Relaxed crystal structures

Na2Ba3C6S4 (R-3m), relaxed in r2SCAN+rVV10:
{"group": "R-3m", "cell": {"a": 4.309, "c": 57.753}, "sites": [["Ba", "3a", 0, 0, 0], ["Ba", "6c", 0, 0, 0.2665], ["S", "6c", 0, 0, 0.3666], ["S", "6c", 0, 0, 0.1001], ["Na", "6c", 0, 0, 0.4513], ["C", "18g", 0.333, 0, 0.5]]}

Ba2Ag2C3S3 (R-3m), relaxed in r2SCAN+rVV10:
{"group": "R-3m", "cell": {"a": 4.3, "c": 78.017}, "sites": [["Ba", "6c", 0, 0, 0.0466], ["Ba", "6c", 0, 0, 0.2374], ["S", "6c", 0, 0, 0.3107], ["S", "6c", 0, 0, 0.4046], ["S", "6c", 0, 0, 0.1209], ["Ag", "6c", 0, 0, 0.3448], ["Ag", "6c", 0, 0, 0.4611], ["C", "18g", 0.3336, 0, 0.5]]}

Li2Ba3C6S4 (R-3m), relaxed in r2SCAN+rVV10:
{"group": "R-3m", "cell": {"a": 4.273, "c": 56.676}, "sites": [["Ba", "3a", 0, 0, 0], ["Ba", "6c", 0, 0, 0.2649], ["S", "6c", 0, 0, 0.3675], ["S", "6c", 0, 0, 0.1031], ["Li", "6c", 0, 0, 0.4482], ["C", "18g", 0.3329, 0, 0.5]]}

Ba3Ag2C6S4 (R-3m), relaxed in r2SCAN+rVV10:
{"group": "R-3m", "cell": {"a": 4.293, "c": 56.288}, "sites": [["Ba", "3a", 0, 0, 0], ["Ba", "6c", 0, 0, 0.2648], ["S", "6c", 0, 0, 0.3676], ["S", "6c", 0, 0, 0.1031], ["Ag", "6c", 0, 0, 0.446], ["C", "18g", 0.3336, 0, 0.5]]}

Ba3Ag2C6S4 (R32), relaxed in r2SCAN+rVV10:
{"group": "R32", "cell": {"a": 4.293, "c": 55.686}, "sites": [["Ba", "3a", 0, 0, 0], ["Ba", "6c", 0, 0, 0.2641], ["S", "6c", 0, 0, 0.368], ["S", "6c", 0, 0, 0.1041], ["Ag", "6c", 0, 0, 0.4477], ["C", "3b", 0, 0, 0.5], ["C", "6c", 0, 0, 0.1668], ["C", "9e", 0.3344, 0, 0.5]]}
